Relaxed structures from a DFT study of the hcp Ru(0001) / 2.4 O atoms per nm² / CsCl-type NiAl(110) junction

They can include metastable forms and reference structures, such as a clean host or a free molecule. Learned potentials proposed many of the starting structures, and made any amorphous part.

The stack (Al34Ni34O2Ru65), relaxed in r2SCAN under constraints:
135
Lattice="7.0849 0 0 2.4468 11.5407 0 0 0 32" pbc="T T F"
Ru 3.029 0.592 6.5
Ru 0.493 1.479 6.5
Ru 5.041 2.367 6.5
Ru 2.504 3.255 6.5
Ru 7.052 4.143 6.5
Ru 4.515 5.03 6.5
Ru 1.979 5.918 6.5
Ru 6.527 6.806 6.5
Ru 3.99 7.694 6.5
Ru 8.538 8.581 6.5
Ru 6.001 9.469 6.5
Ru 3.465 10.357 6.5
Ru 8.013 11.245 6.5
Ru 0.003 0 8.635
Ru 4.551 0.888 8.635
Ru 2.014 1.776 8.635
Ru 6.562 2.663 8.635
Ru 4.026 3.551 8.635
Ru 1.489 4.439 8.635
Ru 6.037 5.327 8.635
Ru 3.5 6.214 8.635
Ru 8.048 7.102 8.635
Ru 5.512 7.99 8.635
Ru 2.975 8.878 8.635
Ru 7.523 9.765 8.635
Ru 4.986 10.653 8.635
Ru 3.033 0.584 10.767
Ru 0.488 1.477 10.77
Ru 5.046 2.363 10.765
Ru 2.491 3.26 10.763
Ru 7.049 4.148 10.769
Ru 4.509 5.04 10.766
Ru 1.967 5.927 10.779
Ru 6.521 6.808 10.78
Ru 3.981 7.7 10.785
Ru 8.537 8.581 10.785
Ru 5.998 9.472 10.775
Ru 3.466 10.355 10.775
Ru 8.013 11.242 10.773
Ru 4.569 0.874 12.901
Ru 2.015 1.767 12.875
Ru 6.565 2.659 12.925
Ru 4.018 3.548 12.857
Ru 1.478 4.447 12.932
Ru 6.013 5.335 12.921
Ru 3.483 6.225 12.924
Ru 8.024 7.111 12.949
Ru 5.497 7.997 12.91
Ru 2.969 8.872 12.947
Ru 7.521 9.779 12.917
Ru 4.996 10.647 12.933
Ru 9.525 11.532 12.908
Ru 3.062 0.615 15.001
Ru 0.545 1.442 14.992
Ru 5.017 2.364 14.984
Ru 2.512 3.234 14.953
Ru 7.003 4.166 14.982
Ru 4.461 4.998 14.963
Ru 1.979 5.95 15.009
Ru 6.448 6.814 15.046
Ru 3.99 7.674 15.034
Ru 6.023 9.456 15.035
Ru 3.472 10.385 15.018
Ru 8.529 8.601 15.051
Ru 8.046 11.248 15.053
Ni 3.993 3.462 17.037
Ni 4.655 0.878 17.141
Ni 2.165 1.743 17.108
Al 6.535 2.32 17.06
Al 1.669 4.156 17.104
Al 5.382 5.597 17.206
Al 7.73 7.37 17.198
Ni 5.395 8.128 17.232
Al 2.957 8.979 17.151
Ni 7.626 9.875 17.221
Al 5.194 10.737 17.153
Ni 2.692 11.526 17.215
O 6.876 4.133 17.317
O 1.74 5.924 17.362
Al 4.099 2.332 19.119
Al 1.653 0.754 19.217
Al 6.505 4.05 19.22
Al 1.821 5.779 19.218
Al 4.105 7.358 19.181
Al 6.459 9.001 19.234
Ni 4.087 9.821 19.189
Al 8.789 10.679 19.216
Ni 6.429 1.541 19.318
Ni 1.85 3.228 19.337
Ni 4.169 4.851 19.296
Ni 6.398 6.585 19.314
Ni 8.828 8.281 19.302
Ni 6.438 11.399 19.274
Ni 2.905 1.566 21.229
Al 0.558 2.404 21.246
Ni 5.282 3.183 21.215
Ni 7.677 4.89 21.174
Ni 2.96 6.539 21.213
Al 5.292 10.633 21.244
Ni 2.941 11.472 21.246
Al 5.224 0.732 21.256
Al 2.95 4.051 21.271
Al 5.298 5.682 21.267
Al 7.659 7.353 21.255
Ni 5.289 8.161 21.27
Al 2.953 9.012 21.258
Ni 7.668 9.812 21.264
Al 1.71 0.747 23.258
Ni 6.44 1.571 23.258
Al 4.084 2.396 23.258
Ni 1.729 3.22 23.258
Al 6.458 4.044 23.258
Ni 4.103 4.869 23.258
Al 1.747 5.693 23.258
Ni 6.476 6.517 23.258
Al 4.121 7.342 23.258
Ni 1.765 8.166 23.258
Al 6.495 8.99 23.258
Ni 4.139 9.815 23.258
Al 8.868 10.639 23.258
Ni 6.513 11.464 23.258
Al 5.253 0.747 25.275
Ni 2.897 1.571 25.275
Al 0.542 2.396 25.275
Ni 5.271 3.22 25.275
Al 2.916 4.044 25.275
Ni 7.645 4.869 25.275
Al 5.289 5.693 25.275
Ni 2.934 6.517 25.275
Al 7.663 7.342 25.275
Ni 5.308 8.166 25.275
Al 2.952 8.99 25.275
Ni 7.681 9.815 25.275
Al 5.326 10.639 25.275
Ni 2.97 11.464 25.275

The stack (Al34Ni34O2Ru65), relaxed in r2SCAN under constraints:
135
Lattice="7.0849 0 0 2.4468 11.5407 0 0 0 32" pbc="T T F"
Ru 3.029 0.592 6.5
Ru 0.493 1.479 6.5
Ru 5.041 2.367 6.5
Ru 2.504 3.255 6.5
Ru 7.052 4.143 6.5
Ru 4.515 5.03 6.5
Ru 1.979 5.918 6.5
Ru 6.527 6.806 6.5
Ru 3.99 7.694 6.5
Ru 8.538 8.581 6.5
Ru 6.001 9.469 6.5
Ru 3.465 10.357 6.5
Ru 8.013 11.245 6.5
Ru 0.003 0 8.635
Ru 4.551 0.888 8.635
Ru 2.014 1.776 8.635
Ru 6.562 2.663 8.635
Ru 4.026 3.551 8.635
Ru 1.489 4.439 8.635
Ru 6.037 5.327 8.635
Ru 3.5 6.214 8.635
Ru 8.048 7.102 8.635
Ru 5.512 7.99 8.635
Ru 2.975 8.878 8.635
Ru 7.523 9.765 8.635
Ru 4.986 10.653 8.635
Ru 3.033 0.585 10.766
Ru 0.487 1.478 10.769
Ru 5.048 2.363 10.765
Ru 2.49 3.262 10.762
Ru 7.05 4.147 10.77
Ru 4.51 5.041 10.768
Ru 1.965 5.926 10.78
Ru 6.518 6.808 10.781
Ru 3.979 7.7 10.787
Ru 8.535 8.58 10.785
Ru 5.996 9.472 10.775
Ru 3.465 10.355 10.774
Ru 8.011 11.243 10.771
Ru 4.569 0.875 12.899
Ru 2.017 1.77 12.874
Ru 6.568 2.662 12.93
Ru 4.018 3.544 12.852
Ru 1.477 4.446 12.939
Ru 6.018 5.332 12.921
Ru 3.477 6.223 12.927
Ru 8.019 7.112 12.947
Ru 5.492 7.999 12.915
Ru 2.962 8.873 12.945
Ru 7.517 9.78 12.914
Ru 4.992 10.649 12.928
Ru 9.523 11.532 12.905
Ru 4.473 4.998 14.949
Ru 3.066 0.618 14.999
Ru 0.557 1.435 14.983
Ru 5.021 2.365 14.984
Ru 2.52 3.231 14.957
Ru 6.999 4.172 15.002
Ru 1.966 5.957 15.012
Ru 6.432 6.815 15.037
Ru 3.975 7.679 15.039
Ru 8.512 8.601 15.048
Ru 6.012 9.467 15.03
Ru 3.464 10.386 15.015
Ru 8.042 11.251 15.051
Ni 4.055 3.508 17.028
Ni 4.673 0.895 17.148
Ni 2.228 1.757 17.125
Al 6.587 2.297 17.052
Al 1.728 4.179 17.116
Al 2.888 9.003 17.15
Al 5.056 5.837 17.194
Al 7.646 7.377 17.196
Ni 5.325 8.222 17.236
Ni 7.563 9.879 17.212
Al 5.146 10.779 17.152
Ni 2.66 11.529 17.214
O 6.975 4.049 17.313
O 1.691 5.955 17.363
Al 3.972 2.383 19.108
Al 6.362 4.127 19.109
Al 1.525 0.824 19.21
Al 1.701 5.84 19.221
Al 3.997 7.445 19.209
Al 6.362 9.067 19.238
Ni 3.983 9.901 19.186
Al 8.675 10.739 19.202
Ni 6.287 1.588 19.318
Ni 4.044 4.908 19.276
Ni 6.29 6.638 19.29
Ni 8.722 8.337 19.297
Ni 6.321 11.473 19.27
Ni 1.741 3.277 19.369
Ni 7.534 4.934 21.133
Ni 2.781 1.629 21.237
Al 7.507 2.464 21.234
Ni 5.164 3.256 21.188
Ni 2.84 6.603 21.209
Al 7.541 7.407 21.246
Al 5.176 10.699 21.238
Ni 2.82 11.529 21.245
Al 5.1 0.795 21.256
Al 2.83 4.12 21.27
Al 5.179 5.745 21.252
Ni 5.181 8.225 21.263
Al 2.837 9.076 21.252
Ni 7.556 9.871 21.258
Al 1.588 0.811 23.249
Ni 6.317 1.636 23.249
Al 3.962 2.46 23.249
Ni 1.606 3.284 23.249
Al 6.335 4.109 23.249
Ni 3.98 4.933 23.249
Al 1.624 5.757 23.249
Ni 6.354 6.582 23.249
Al 3.998 7.406 23.249
Ni 8.728 8.23 23.249
Al 6.372 9.055 23.249
Ni 4.016 9.879 23.249
Al 8.746 10.703 23.249
Ni 6.39 11.528 23.249
Al 5.13 0.811 25.266
Ni 2.775 1.636 25.266
Al 7.504 2.46 25.266
Ni 5.149 3.284 25.266
Al 2.793 4.109 25.266
Ni 7.522 4.933 25.266
Al 5.167 5.757 25.266
Ni 2.811 6.582 25.266
Al 7.541 7.406 25.266
Ni 5.185 8.23 25.266
Al 2.83 9.055 25.266
Ni 7.559 9.879 25.266
Al 5.203 10.703 25.266
Ni 2.848 11.528 25.266

The stack (Al34Ni34O2Ru65), relaxed in r2SCAN under constraints:
135
Lattice="7.0849 0 0 2.4468 11.5407 0 0 0 32" pbc="T T F"
Ru 3.029 0.592 6.5
Ru 0.493 1.479 6.5
Ru 5.041 2.367 6.5
Ru 2.504 3.255 6.5
Ru 7.052 4.143 6.5
Ru 4.515 5.03 6.5
Ru 1.979 5.918 6.5
Ru 6.527 6.806 6.5
Ru 3.99 7.694 6.5
Ru 8.538 8.581 6.5
Ru 6.001 9.469 6.5
Ru 3.465 10.357 6.5
Ru 8.013 11.245 6.5
Ru 0.003 0 8.635
Ru 4.551 0.888 8.635
Ru 2.014 1.776 8.635
Ru 6.562 2.663 8.635
Ru 4.026 3.551 8.635
Ru 1.489 4.439 8.635
Ru 6.037 5.327 8.635
Ru 3.5 6.214 8.635
Ru 8.048 7.102 8.635
Ru 5.512 7.99 8.635
Ru 2.975 8.878 8.635
Ru 7.523 9.765 8.635
Ru 4.986 10.653 8.635
Ru 3.034 0.585 10.766
Ru 0.488 1.478 10.769
Ru 5.049 2.363 10.765
Ru 2.491 3.262 10.761
Ru 7.051 4.147 10.77
Ru 4.511 5.04 10.768
Ru 1.966 5.926 10.78
Ru 6.519 6.808 10.781
Ru 3.979 7.7 10.786
Ru 8.535 8.579 10.784
Ru 5.997 9.472 10.775
Ru 3.465 10.355 10.774
Ru 8.012 11.243 10.771
Ru 4.571 0.874 12.899
Ru 2.02 1.77 12.873
Ru 6.57 2.661 12.931
Ru 4.021 3.543 12.851
Ru 1.479 4.446 12.938
Ru 6.02 5.332 12.92
Ru 3.479 6.223 12.927
Ru 8.021 7.112 12.947
Ru 5.494 7.999 12.914
Ru 2.963 8.873 12.944
Ru 7.519 9.78 12.913
Ru 4.993 10.649 12.928
Ru 9.525 11.532 12.905
Ru 4.477 4.998 14.948
Ru 3.07 0.619 14.998
Ru 0.561 1.435 14.982
Ru 5.025 2.365 14.984
Ru 2.524 3.231 14.957
Ru 7.003 4.172 15.001
Ru 1.967 5.957 15.012
Ru 6.434 6.815 15.035
Ru 3.976 7.679 15.039
Ru 8.513 8.602 15.048
Ru 6.013 9.468 15.03
Ru 3.466 10.386 15.015
Ru 8.045 11.252 15.051
Ni 4.063 3.514 17.029
Ni 4.681 0.899 17.148
Ni 2.239 1.76 17.127
Al 6.596 2.298 17.05
Al 1.737 4.183 17.115
Al 2.885 9.004 17.15
Al 5.024 5.86 17.191
Al 7.641 7.379 17.196
Ni 5.321 8.233 17.237
Ni 7.561 9.882 17.211
Al 5.146 10.784 17.151
Ni 2.66 11.532 17.213
O 6.986 4.046 17.312
O 1.693 5.96 17.357
Al 3.967 2.388 19.107
Al 6.354 4.137 19.099
Al 1.521 0.829 19.207
Al 1.697 5.847 19.218
Al 3.994 7.453 19.213
Al 6.359 9.073 19.238
Ni 3.977 9.909 19.183
Al 8.67 10.745 19.199
Ni 6.282 1.593 19.315
Ni 4.036 4.916 19.274
Ni 6.288 6.645 19.287
Ni 8.718 8.343 19.295
Ni 6.315 11.48 19.267
Ni 1.735 3.282 19.369
Ni 7.532 4.934 21.129
Ni 2.781 1.628 21.234
Al 7.507 2.462 21.233
Ni 5.164 3.258 21.183
Al 5.18 5.744 21.249
Ni 2.84 6.6 21.209
Al 7.543 7.406 21.244
Al 2.839 9.073 21.25
Al 5.177 10.697 21.237
Ni 2.82 11.526 21.24
Al 5.101 0.795 21.254
Al 2.831 4.117 21.269
Ni 5.184 8.223 21.265
Ni 7.557 9.871 21.257
Al 1.596 0.8 23.247
Ni 6.325 1.624 23.247
Al 3.97 2.449 23.247
Ni 1.614 3.273 23.247
Al 6.343 4.097 23.247
Ni 3.988 4.922 23.247
Al 1.632 5.746 23.247
Ni 6.362 6.57 23.247
Al 4.006 7.395 23.247
Ni 8.735 8.219 23.247
Al 6.38 9.043 23.247
Ni 4.024 9.868 23.247
Al 8.754 10.692 23.247
Ni 6.398 11.516 23.247
Al 5.138 0.8 25.264
Ni 2.783 1.624 25.264
Al 7.512 2.449 25.264
Ni 5.157 3.273 25.264
Al 2.801 4.097 25.264
Ni 7.53 4.922 25.264
Al 5.175 5.746 25.264
Ni 2.819 6.57 25.264
Al 7.549 7.395 25.264
Ni 5.193 8.219 25.264
Al 2.837 9.043 25.264
Ni 7.567 9.868 25.264
Al 5.211 10.692 25.264
Ni 2.856 11.516 25.264

The stack (Al34Ni34O2Ru65), relaxed in r2SCAN under constraints:
135
Lattice="7.0849 0 0 2.4468 11.5407 0 0 0 32" pbc="T T F"
Ru 3.029 0.592 6.5
Ru 0.493 1.479 6.5
Ru 5.041 2.367 6.5
Ru 2.504 3.255 6.5
Ru 7.052 4.143 6.5
Ru 4.515 5.03 6.5
Ru 1.979 5.918 6.5
Ru 6.527 6.806 6.5
Ru 3.99 7.694 6.5
Ru 8.538 8.581 6.5
Ru 6.001 9.469 6.5
Ru 3.465 10.357 6.5
Ru 8.013 11.245 6.5
Ru 0.003 0 8.635
Ru 4.551 0.888 8.635
Ru 2.014 1.776 8.635
Ru 6.562 2.663 8.635
Ru 4.026 3.551 8.635
Ru 1.489 4.439 8.635
Ru 6.037 5.327 8.635
Ru 3.5 6.214 8.635
Ru 8.048 7.102 8.635
Ru 5.512 7.99 8.635
Ru 2.975 8.878 8.635
Ru 7.523 9.765 8.635
Ru 4.986 10.653 8.635
Ru 3.034 0.591 10.766
Ru 0.486 1.485 10.763
Ru 5.045 2.364 10.766
Ru 2.491 3.263 10.779
Ru 7.049 4.15 10.775
Ru 4.504 5.038 10.776
Ru 1.967 5.924 10.789
Ru 6.518 6.811 10.782
Ru 3.98 7.696 10.779
Ru 8.538 8.578 10.779
Ru 5.997 9.473 10.771
Ru 3.468 10.354 10.765
Ru 8.01 11.243 10.768
Ru 4.556 0.876 12.909
Ru 2.017 1.766 12.894
Ru 6.569 2.671 12.922
Ru 4.009 3.54 12.889
Ru 1.474 4.447 12.95
Ru 6.008 5.337 12.919
Ru 3.483 6.228 12.939
Ru 8.027 7.112 12.941
Ru 5.491 8.009 12.912
Ru 2.974 8.88 12.94
Ru 7.51 9.761 12.901
Ru 4.997 10.65 12.899
Ru 2.453 11.536 12.88
Ru 3.063 0.608 15.015
Ru 0.517 1.464 14.979
Ru 5.048 2.369 14.959
Ru 2.503 3.226 15.002
Ru 7.006 4.181 14.993
Ru 4.443 4.993 14.998
Ru 1.959 5.937 15.008
Ru 6.459 6.839 15.029
Ru 3.983 7.695 15.039
Ru 8.537 8.606 15.037
Ru 6.019 9.494 15.047
Ru 3.506 10.417 15.011
Ru 8.066 11.218 14.991
Al 4.971 0.84 17.142
Al 3.008 9.102 17.134
Ni 5.176 10.776 17.127
Ni 0.3 0.082 17.169
Ni 2.705 1.877 17.21
Al 7.477 2.604 17.204
Ni 4.827 3.331 17.237
Al 2.784 4.427 17.205
Al 5.41 5.792 17.179
Al 7.784 7.382 17.17
Ni 5.438 8.223 17.192
Ni 7.618 9.863 17.185
O 6.631 4.254 17.271
O 1.758 5.898 17.319
Al 1.615 0.819 19.119
Al 4.059 7.459 19.146
Ni 3.951 0.041 19.21
Ni 6.34 1.682 19.194
Al 6.428 4.184 19.184
Al 1.7 5.85 19.194
Al 6.395 9.168 19.178
Ni 4.023 9.918 19.213
Al 8.761 10.779 19.181
Al 3.983 2.491 19.259
Ni 1.697 3.292 19.293
Ni 4.103 4.966 19.273
Ni 6.387 6.726 19.29
Ni 8.767 8.361 19.253
Ni 0.45 0.045 21.21
Al 5.168 0.86 21.212
Ni 2.793 1.669 21.223
Al 7.549 2.501 21.217
Ni 5.224 3.336 21.21
Al 2.864 4.164 21.241
Ni 7.599 4.993 21.155
Al 5.235 5.821 21.242
Ni 2.887 6.646 21.17
Al 7.604 7.479 21.235
Ni 5.24 8.291 21.223
Al 2.889 9.12 21.225
Ni 7.613 9.938 21.224
Al 5.243 10.755 21.214
Ni 3.999 0.044 23.228
Al 1.644 0.869 23.228
Ni 6.373 1.693 23.228
Al 4.018 2.517 23.228
Ni 1.662 3.342 23.228
Al 6.391 4.166 23.228
Ni 4.036 4.99 23.228
Al 1.68 5.815 23.228
Ni 6.41 6.639 23.228
Al 4.054 7.463 23.228
Ni 8.783 8.288 23.228
Al 6.428 9.112 23.228
Ni 4.072 9.936 23.228
Al 8.802 10.761 23.228
Ni 0.457 0.044 25.245
Al 5.186 0.869 25.245
Ni 2.831 1.693 25.245
Al 7.56 2.517 25.245
Ni 5.204 3.342 25.245
Al 2.849 4.166 25.245
Ni 7.578 4.99 25.245
Al 5.223 5.815 25.245
Ni 2.867 6.639 25.245
Al 7.596 7.463 25.245
Ni 5.241 8.288 25.245
Al 2.885 9.112 25.245
Ni 7.615 9.936 25.245
Al 5.259 10.761 25.245

The stack (Al34Ni34O2Ru65), relaxed in r2SCAN under constraints:
135
Lattice="7.0849 0 0 2.4468 11.5407 0 0 0 32" pbc="T T F"
Ru 3.029 0.592 6.5
Ru 0.493 1.479 6.5
Ru 5.041 2.367 6.5
Ru 2.504 3.255 6.5
Ru 7.052 4.143 6.5
Ru 4.515 5.03 6.5
Ru 1.979 5.918 6.5
Ru 6.527 6.806 6.5
Ru 3.99 7.694 6.5
Ru 8.538 8.581 6.5
Ru 6.001 9.469 6.5
Ru 3.465 10.357 6.5
Ru 8.013 11.245 6.5
Ru 0.003 0 8.635
Ru 4.551 0.888 8.635
Ru 2.014 1.776 8.635
Ru 6.562 2.663 8.635
Ru 4.026 3.551 8.635
Ru 1.489 4.439 8.635
Ru 6.037 5.327 8.635
Ru 3.5 6.214 8.635
Ru 8.048 7.102 8.635
Ru 5.512 7.99 8.635
Ru 2.975 8.878 8.635
Ru 7.523 9.765 8.635
Ru 4.986 10.653 8.635
Ru 3.023 0.59 10.773
Ru 0.494 1.474 10.775
Ru 5.044 2.368 10.769
Ru 2.505 3.248 10.767
Ru 7.047 4.138 10.766
Ru 4.521 5.033 10.764
Ru 1.969 5.925 10.766
Ru 6.525 6.805 10.776
Ru 3.977 7.7 10.783
Ru 8.535 8.585 10.78
Ru 5.992 9.472 10.784
Ru 3.458 10.362 10.784
Ru 8.012 11.248 10.79
Ru 4.533 0.905 12.91
Ru 2.022 1.774 12.934
Ru 6.551 2.66 12.92
Ru 4.045 3.547 12.883
Ru 1.486 4.435 12.87
Ru 6.04 5.317 12.913
Ru 3.499 6.202 12.891
Ru 8.043 7.121 12.933
Ru 5.49 7.98 12.903
Ru 2.952 8.886 12.941
Ru 7.508 9.77 12.917
Ru 4.972 10.657 12.938
Ru 9.523 11.538 12.948
Ru 3.07 0.581 15.024
Ru 0.502 1.51 14.988
Ru 5.05 2.398 15.035
Ru 2.549 3.329 14.977
Ru 7.104 4.135 14.98
Ru 4.548 5.056 15.009
Ru 1.989 5.892 14.965
Ru 6.513 6.825 14.998
Ru 3.954 7.665 14.997
Ru 8.482 8.579 15.048
Ru 5.972 9.41 15.027
Ru 3.465 10.335 15.008
Ru 7.972 11.271 15.037
Al 2.376 2.109 17.114
Ni 4.291 3.767 17.131
Ni 4.576 1.183 17.23
O 0.738 1.407 17.199
Ni 6.554 2.931 17.237
Ni 1.874 4.558 17.173
Al 6.615 5.39 17.154
Ni 4.348 6.348 17.212
Al 2.014 7.143 17.164
Al 4.431 8.808 17.206
Al 6.77 10.377 17.203
Al 9.201 11.529 17.17
Ni 6.747 7.97 17.253
O 3.414 10.303 17.335
Al 3.196 5.326 19.101
Al 3.229 0.434 19.231
Al 5.497 2.124 19.247
Al 0.803 3.771 19.208
Ni 5.522 4.566 19.199
Ni 7.94 6.234 19.157
Al 5.6 7.032 19.21
Al 8.034 8.704 19.19
Al 3.317 10.283 19.217
Ni 0.828 1.275 19.349
Ni 3.125 2.89 19.254
Ni 3.274 7.781 19.268
Ni 5.723 9.474 19.294
Ni 8.014 11.198 19.283
Ni 6.748 2.923 21.244
Al 4.382 3.733 21.233
Ni 2.036 4.563 21.226
Al 6.758 5.383 21.208
Ni 4.39 6.182 21.21
Al 2.054 7.009 21.226
Ni 6.813 7.845 21.226
Al 4.457 8.654 21.245
Ni 2.108 9.484 21.202
Ni 4.475 11.125 21.199
Al 6.748 0.437 21.26
Ni 4.388 1.253 21.265
Al 2.02 2.083 21.256
Al 6.837 10.322 21.268
Al 3.196 0.432 23.247
Ni 0.841 1.256 23.247
Al 5.57 2.081 23.247
Ni 3.215 2.905 23.247
Al 0.859 3.729 23.247
Ni 5.588 4.554 23.247
Al 3.233 5.378 23.247
Ni 7.962 6.203 23.247
Al 5.607 7.027 23.247
Ni 3.251 7.851 23.247
Al 7.98 8.676 23.247
Ni 5.625 9.5 23.247
Al 3.269 10.324 23.247
Ni 7.999 11.149 23.247
Al 6.739 0.432 25.264
Ni 4.383 1.256 25.264
Al 2.028 2.081 25.264
Ni 6.757 2.905 25.264
Al 4.401 3.729 25.264
Ni 2.046 4.554 25.264
Al 6.775 5.378 25.264
Ni 4.42 6.203 25.264
Al 2.064 7.027 25.264
Ni 6.793 7.851 25.264
Al 4.438 8.676 25.264
Ni 2.082 9.5 25.264
Al 6.812 10.324 25.264
Ni 4.456 11.149 25.264

The stack (Al35Ni35O2Ru65), relaxed in r2SCAN under constraints:
137
Lattice="7.0849 0 0 2.4468 11.5407 0 0 0 32" pbc="T T F"
Ru 3.029 0.592 6.5
Ru 0.493 1.479 6.5
Ru 5.041 2.367 6.5
Ru 2.504 3.255 6.5
Ru 7.052 4.143 6.5
Ru 4.515 5.03 6.5
Ru 1.979 5.918 6.5
Ru 6.527 6.806 6.5
Ru 3.99 7.694 6.5
Ru 8.538 8.581 6.5
Ru 6.001 9.469 6.5
Ru 3.465 10.357 6.5
Ru 8.013 11.245 6.5
Ru 0.003 0 8.635
Ru 4.551 0.888 8.635
Ru 2.014 1.776 8.635
Ru 6.562 2.663 8.635
Ru 4.026 3.551 8.635
Ru 1.489 4.439 8.635
Ru 6.037 5.327 8.635
Ru 3.5 6.214 8.635
Ru 8.048 7.102 8.635
Ru 5.512 7.99 8.635
Ru 2.975 8.878 8.635
Ru 7.523 9.765 8.635
Ru 4.986 10.653 8.635
Ru 3.031 0.587 10.757
Ru 0.488 1.479 10.764
Ru 5.043 2.374 10.764
Ru 2.497 3.263 10.767
Ru 7.043 4.151 10.785
Ru 4.506 5.033 10.789
Ru 1.974 5.923 10.79
Ru 6.523 6.801 10.787
Ru 3.987 7.691 10.784
Ru 8.542 8.575 10.779
Ru 5.998 9.461 10.77
Ru 3.466 10.351 10.773
Ru 8.014 11.242 10.765
Ru 7.074 0.005 12.906
Ru 4.557 0.892 12.866
Ru 2.018 1.762 12.855
Ru 6.548 2.666 12.907
Ru 4.016 3.546 12.92
Ru 1.47 4.446 12.922
Ru 6.006 5.335 12.931
Ru 3.479 6.22 12.939
Ru 8.032 7.095 12.948
Ru 5.504 7.989 12.932
Ru 2.976 8.846 12.93
Ru 7.526 9.754 12.887
Ru 5.019 10.654 12.899
Ru 3.517 10.368 14.908
Ru 3.078 0.642 14.98
Ru 0.536 1.513 14.978
Ru 5.05 2.385 15.012
Ru 2.481 3.227 14.961
Ru 7.007 4.169 15.013
Ru 8.535 8.622 15.03
Ru 6.028 9.462 15.023
Ru 7.974 11.235 14.975
Ru 4.456 4.99 15.058
Ru 1.932 5.904 15.054
Ru 6.495 6.801 15.084
Ru 3.988 7.687 15.059
Al 6.982 0.167 16.929
Ni 4.784 1.057 17.106
O 3.683 10.502 17.062
Ni 2.555 1.878 17.209
Al 7.471 2.838 17.156
Al 2.856 4.284 17.217
Al 7.701 7.542 17.238
Al 2.895 8.917 17.192
Al 5.455 10.879 17.175
Ni 5.184 3.542 17.262
Ni 7.64 5.221 17.297
Al 5.315 5.91 17.267
Ni 2.993 6.618 17.306
Ni 5.404 8.259 17.261
Ni 7.64 9.924 17.264
O 0.176 0.441 18.677
Al 3.939 2.578 19.166
Ni 3.92 0.084 19.312
Ni 6.173 1.959 19.284
Ni 1.629 3.439 19.258
Al 6.397 4.306 19.287
Ni 4.04 5.049 19.301
Al 1.733 5.905 19.315
Ni 6.488 6.731 19.323
Al 4.122 7.508 19.304
Ni 8.856 8.38 19.299
Al 6.442 9.158 19.295
Al 1.718 1.008 19.379
Al 8.645 10.739 19.408
Ni 4.154 9.91 19.453
Al 5.18 0.938 21.332
Al 7.533 2.577 21.318
Ni 5.174 3.396 21.284
Al 2.849 4.223 21.317
Ni 7.603 5.052 21.326
Al 5.25 5.862 21.332
Ni 2.909 6.691 21.342
Al 7.642 7.521 21.341
Ni 2.825 1.772 21.363
Ni 5.292 8.311 21.36
Al 2.909 9.159 21.358
Ni 7.61 9.993 21.399
Al 5.272 10.818 21.359
Ni 0.488 0.071 21.487
Ni 4.019 0.088 23.363
Al 1.663 0.912 23.363
Ni 6.393 1.737 23.363
Al 4.037 2.561 23.363
Ni 1.682 3.385 23.363
Al 6.411 4.21 23.363
Ni 4.056 5.034 23.363
Al 1.7 5.858 23.363
Ni 6.429 6.683 23.363
Al 4.074 7.507 23.363
Ni 8.803 8.331 23.363
Al 6.448 9.156 23.363
Ni 4.092 9.98 23.363
Al 8.821 10.804 23.363
Ni 0.477 0.088 25.38
Al 5.206 0.912 25.38
Ni 2.85 1.737 25.38
Al 7.58 2.561 25.38
Ni 5.224 3.385 25.38
Al 2.869 4.21 25.38
Ni 7.598 5.034 25.38
Al 5.242 5.858 25.38
Ni 2.887 6.683 25.38
Al 7.616 7.507 25.38
Ni 5.261 8.331 25.38
Al 2.905 9.156 25.38
Ni 7.634 9.98 25.38
Al 5.279 10.804 25.38
